Relaxed structures: F-43m GaSb(110) on R-3m NaTmS2(0001)

5 cells of GaSb(110) on 10 of NaTmS2(0001), with [1-11] along [5-1-40]; the film is strained by +4.5% and −4.7% in the plane and −0.5% along its normal. The learned potential PET-MAD placed the film on the substrate, for up to three pairs of terminations. DFT then relaxed up to 6 Å on each side of the interface, with the rest of the substrate held and the rest of the film rigid, and the same atoms of each slab alone.

The interface (55 Ga, 30 Na, 60 S, 55 Sb and 30 Tm atoms), relaxed in r2SCAN+rVV10:
230
Lattice="-1.948 -10.1222 0 11.6881 -6.7481 0 0 0 57.6" pbc="T T F"
Na 1.922 -10.137 6.995
Na 9.714 -10.137 6.995
Na -0.026 -6.763 6.995
Na 7.766 -6.763 6.995
Na 5.818 -3.389 6.995
S 9.738 -14.62 8.419
S 3.892 -11.249 8.367
S 7.79 -11.246 8.419
S 1.944 -7.875 8.367
S 5.842 -7.872 8.419
S 9.736 -7.875 8.367
S -0.004 -4.501 8.367
S 3.894 -4.498 8.419
S 7.788 -4.501 8.367
S 1.946 -1.124 8.419
Tm 7.805 -15.74 9.91
Tm 5.857 -12.366 9.91
Tm 3.909 -8.992 9.91
Tm 1.961 -5.617 9.91
Tm 0.013 -2.243 9.91
Tm 9.718 -12.383 9.955
Tm -0.022 -9.009 9.955
Tm 7.77 -9.009 9.955
Tm 5.822 -5.635 9.955
Tm 3.874 -2.261 9.955
S 3.912 -13.485 11.466
S 7.774 -13.506 11.471
S 1.964 -10.111 11.466
S 5.826 -10.132 11.471
S 9.756 -10.111 11.466
S 3.878 -6.758 11.471
S 11.67 -6.758 11.471
S 0.016 -6.737 11.466
S 7.808 -6.737 11.466
S 1.93 -3.384 11.471
Na 9.74 -14.621 13.251
Na 3.896 -11.247 13.251
Na 7.792 -11.247 13.251
Na 1.948 -7.873 13.251
Na 5.844 -7.873 13.251
Na 9.74 -7.873 13.251
Na 0 -4.499 13.251
Na 3.896 -4.499 13.251
Na 7.792 -4.499 13.251
Na 1.948 -1.125 13.251
S 5.844 -12.371 15.036
S 9.74 -12.371 15.036
S 0 -8.998 15.036
S 3.896 -8.998 15.036
S 7.792 -8.997 15.036
S 1.948 -5.623 15.036
S 5.844 -5.623 15.036
S 9.74 -5.623 15.036
S 0 -2.249 15.036
S 3.896 -2.249 15.036
Tm 7.792 -13.496 16.526
Tm 1.948 -10.122 16.526
Tm 5.844 -10.122 16.526
Tm 9.74 -10.122 16.526
Tm 0 -6.748 16.526
Tm 3.896 -6.748 16.526
Tm 7.792 -6.748 16.526
Tm 1.948 -3.374 16.526
Tm 5.844 -3.374 16.526
Tm 0 0 16.526
S 9.74 -14.621 18.016
S 3.896 -11.247 18.016
S 7.792 -11.247 18.016
S 1.948 -7.873 18.016
S 5.844 -7.873 18.016
S 9.74 -7.873 18.016
S 0 -4.499 18.016
S 3.896 -4.499 18.016
S 7.792 -4.499 18.016
S 1.948 -1.125 18.016
Na 5.844 -12.371 19.801
Na 9.74 -12.371 19.801
Na 0 -8.998 19.801
Na 3.896 -8.998 19.801
Na 7.792 -8.997 19.801
Na 1.948 -5.623 19.801
Na 5.844 -5.623 19.801
Na 9.74 -5.623 19.801
Na 0 -2.249 19.801
Na 3.896 -2.249 19.801
S 7.805 -13.495 21.603
S -1.929 -10.111 21.605
S 1.927 -10.127 21.61
S 5.857 -10.125 21.589
S 9.724 -10.133 21.607
S -0.016 -6.757 21.61
S 7.781 -6.756 21.592
S 3.897 -6.74 21.587
S 1.956 -3.358 21.603
S 5.833 -3.382 21.597
Tm 5.86 -14.617 23.081
Tm 9.72 -14.637 23.125
Tm 7.764 -11.267 23.108
Tm 3.913 -11.239 23.074
Tm 1.964 -7.858 23.091
Tm 5.818 -7.885 23.088
Tm 9.758 -7.859 23.073
Tm 0.021 -4.488 23.082
Tm 3.873 -4.512 23.1
Tm 1.93 -1.129 23.127
S 3.905 -8.997 24.542
S 5.837 -12.381 24.586
S 9.73 -12.381 24.592
S 0.006 -8.979 24.639
S 7.773 -8.997 24.585
S 1.951 -5.619 24.578
S 5.835 -5.635 24.571
S 9.734 -5.63 24.571
S 3.902 -2.258 24.592
S 0.001 -2.239 24.567
Na 9.735 -10.109 25.916
Na 2.01 -10.129 25.997
Na 7.805 -6.752 26.012
Na 5.84 -3.404 26.008
Na 0.008 -6.666 26.066
Sb 7.619 -13.192 28.422
Sb 0.203 -11.176 28.56
Sb 3.328 -8.47 28.555
Sb 6.422 -5.72 28.679
Sb 10.764 -10.551 28.758
Ga 11.393 -8.113 29.348
Ga 3.936 -6.085 29.321
Ga 5.227 -13.465 29.397
Ga 8.252 -10.867 29.378
Ga 0.889 -8.821 29.406
Ga 8.508 -14.108 30.814
Ga 4.244 -9.41 30.901
Ga 7.397 -6.745 30.948
Ga 3.091 -2.006 30.878
Sb 3.787 -11.994 31.009
Sb 6.888 -9.32 30.998
Sb -0.528 -7.318 31.016
Sb 10.032 -6.585 30.986
Ga 0.014 -4.766 31.039
Sb 2.638 -4.59 31.029
Ga 4.884 -13.173 33.145
Sb 7.522 -13.067 33.089
Sb 0.12 -11.049 33.106
Ga 7.975 -10.488 33.141
Sb 10.615 -10.338 33.146
Sb 3.222 -8.332 33.116
Ga 11.117 -7.763 33.134
Sb 6.353 -5.63 33.127
Ga 0.582 -8.474 33.15
Ga 3.723 -5.765 33.159
Ga 8.57 -14.187 35.276
Sb 3.805 -12.034 35.276
Ga 4.285 -9.464 35.276
Sb 6.922 -9.335 35.276
Sb -0.48 -7.311 35.276
Ga 7.401 -6.764 35.276
Sb 10.039 -6.636 35.276
Ga -0.001 -4.74 35.276
Sb 2.636 -4.611 35.276
Ga 3.116 -2.041 35.276
Ga 4.869 -13.175 37.425
Sb 7.506 -13.047 37.424
Sb 0.104 -11.022 37.424
Ga 7.986 -10.476 37.425
Sb 10.623 -10.347 37.424
Ga 0.583 -8.451 37.425
Sb 3.221 -8.323 37.424
Ga 11.103 -7.777 37.425
Ga 3.7 -5.752 37.425
Sb 6.338 -5.624 37.424
Ga 8.57 -14.187 39.573
Sb 3.805 -12.034 39.573
Ga 4.285 -9.464 39.573
Sb 6.922 -9.335 39.573
Sb -0.48 -7.311 39.573
Ga 7.401 -6.764 39.573
Sb 10.039 -6.636 39.573
Ga -0.001 -4.74 39.573
Sb 2.636 -4.611 39.573
Ga 3.116 -2.041 39.573
Ga 4.869 -13.175 41.722
Sb 7.506 -13.047 41.721
Sb 0.104 -11.022 41.721
Ga 7.986 -10.476 41.722
Sb 10.623 -10.347 41.721
Ga 0.583 -8.451 41.722
Sb 3.221 -8.323 41.721
Ga 11.103 -7.777 41.722
Ga 3.7 -5.752 41.722
Sb 6.338 -5.624 41.721
Ga 8.57 -14.187 43.87
Sb 3.805 -12.034 43.87
Ga 4.285 -9.464 43.87
Sb 6.922 -9.335 43.87
Sb -0.48 -7.311 43.87
Ga 7.401 -6.764 43.87
Sb 10.039 -6.636 43.87
Ga -0.001 -4.74 43.87
Sb 2.636 -4.611 43.87
Ga 3.116 -2.041 43.87
Ga 4.878 -13.178 46.003
Sb 7.52 -13.056 46.031
Sb 0.117 -11.032 46.031
Ga 7.995 -10.479 46.003
Sb 10.637 -10.357 46.031
Ga 0.592 -8.454 46.003
Sb 3.234 -8.332 46.031
Ga 11.112 -7.78 46.003
Ga 3.709 -5.755 46.003
Sb 6.351 -5.633 46.031
Sb 3.8 -12.015 48.134
Sb 6.917 -9.316 48.134
Sb -0.486 -7.292 48.134
Sb 10.033 -6.617 48.134
Sb 2.631 -4.592 48.134
Ga 8.556 -14.157 48.251
Ga 4.271 -9.433 48.251
Ga 7.387 -6.734 48.251
Ga -0.015 -4.71 48.251
Ga 3.102 -2.011 48.251
Ga 5.174 -13.527 49.762
Ga 8.291 -10.828 49.762
Ga 0.889 -8.804 49.762
Ga 11.408 -8.129 49.762
Ga 4.005 -6.105 49.762
Sb 7.625 -13.199 50.561
Sb 0.222 -11.174 50.561
Sb 10.742 -10.499 50.561
Sb 3.339 -8.475 50.561
Sb 6.456 -5.776 50.561

The strained slab of F-43m GaSb(110) alone (55 Ga and 55 Sb atoms), relaxed in r2SCAN+rVV10:
110
Lattice="-1.948 -10.1222 0 11.6881 -6.7481 0 0 0 35.84" pbc="T T F"
Sb 7.614 -13.206 6.942
Sb 0.212 -11.182 6.942
Sb 10.731 -10.507 6.943
Sb 3.329 -8.483 6.943
Sb 6.446 -5.783 6.942
Ga 5.165 -13.536 7.736
Ga 8.282 -10.837 7.736
Ga 0.879 -8.813 7.735
Ga 11.399 -8.138 7.736
Ga 3.997 -6.114 7.736
Ga 8.549 -14.17 9.254
Ga 4.263 -9.446 9.254
Ga 7.38 -6.747 9.254
Ga -0.022 -4.723 9.254
Ga 3.094 -2.023 9.254
Sb 3.784 -12.022 9.362
Sb 6.901 -9.323 9.362
Sb -0.502 -7.299 9.362
Sb 10.018 -6.624 9.363
Sb 2.615 -4.599 9.362
Ga 4.876 -13.193 11.496
Sb 7.514 -13.069 11.461
Sb 0.112 -11.045 11.46
Ga 7.993 -10.494 11.496
Sb 10.631 -10.37 11.46
Ga 0.59 -8.47 11.496
Sb 3.229 -8.345 11.461
Ga 11.11 -7.795 11.496
Ga 3.707 -5.77 11.496
Sb 6.346 -5.646 11.46
Ga 8.566 -14.198 13.624
Sb 3.801 -12.045 13.624
Ga 4.28 -9.474 13.624
Sb 6.918 -9.346 13.624
Sb -0.485 -7.321 13.624
Ga 7.397 -6.775 13.624
Sb 10.035 -6.647 13.624
Ga -0.005 -4.751 13.624
Sb 2.632 -4.622 13.624
Ga 3.111 -2.051 13.624
Ga 4.865 -13.186 15.773
Sb 7.502 -13.057 15.772
Sb 0.1 -11.033 15.772
Ga 7.981 -10.487 15.773
Sb 10.619 -10.358 15.772
Ga 0.579 -8.462 15.773
Sb 3.216 -8.334 15.772
Ga 11.098 -7.787 15.773
Ga 3.696 -5.763 15.773
Sb 6.333 -5.634 15.772
Ga 8.566 -14.198 17.921
Sb 3.801 -12.045 17.921
Ga 4.28 -9.474 17.921
Sb 6.918 -9.346 17.921
Sb -0.485 -7.321 17.921
Ga 7.397 -6.775 17.921
Sb 10.035 -6.647 17.921
Ga -0.005 -4.751 17.921
Sb 2.632 -4.622 17.921
Ga 3.111 -2.051 17.921
Ga 4.865 -13.186 20.07
Sb 7.502 -13.057 20.069
Sb 0.1 -11.033 20.069
Ga 7.981 -10.487 20.07
Sb 10.619 -10.358 20.069
Ga 0.579 -8.462 20.07
Sb 3.216 -8.334 20.069
Ga 11.098 -7.787 20.07
Ga 3.696 -5.763 20.07
Sb 6.333 -5.634 20.069
Ga 8.566 -14.198 22.218
Sb 3.801 -12.045 22.218
Ga 4.28 -9.474 22.218
Sb 6.918 -9.346 22.218
Sb -0.485 -7.321 22.218
Ga 7.397 -6.775 22.218
Sb 10.035 -6.647 22.218
Ga -0.005 -4.751 22.218
Sb 2.632 -4.622 22.218
Ga 3.111 -2.051 22.218
Ga 4.874 -13.189 24.35
Sb 7.516 -13.067 24.379
Sb 0.113 -11.042 24.379
Ga 7.991 -10.489 24.35
Sb 10.632 -10.367 24.379
Ga 0.588 -8.465 24.35
Sb 3.23 -8.343 24.379
Ga 11.107 -7.79 24.35
Ga 3.705 -5.766 24.35
Sb 6.347 -5.644 24.379
Sb 3.796 -12.026 26.481
Sb 6.912 -9.327 26.481
Sb -0.49 -7.302 26.481
Sb 10.029 -6.627 26.481
Sb 2.627 -4.603 26.481
Ga 8.552 -14.168 26.599
Ga 4.266 -9.444 26.599
Ga 7.383 -6.745 26.599
Ga -0.019 -4.72 26.599
Ga 3.097 -2.021 26.599
Ga 5.17 -13.538 28.11
Ga 8.287 -10.839 28.11
Ga 0.884 -8.815 28.11
Ga 11.404 -8.14 28.11
Ga 4.001 -6.115 28.11
Sb 7.621 -13.209 28.909
Sb 0.218 -11.185 28.909
Sb 10.737 -10.51 28.909
Sb 3.335 -8.486 28.909
Sb 6.452 -5.786 28.909
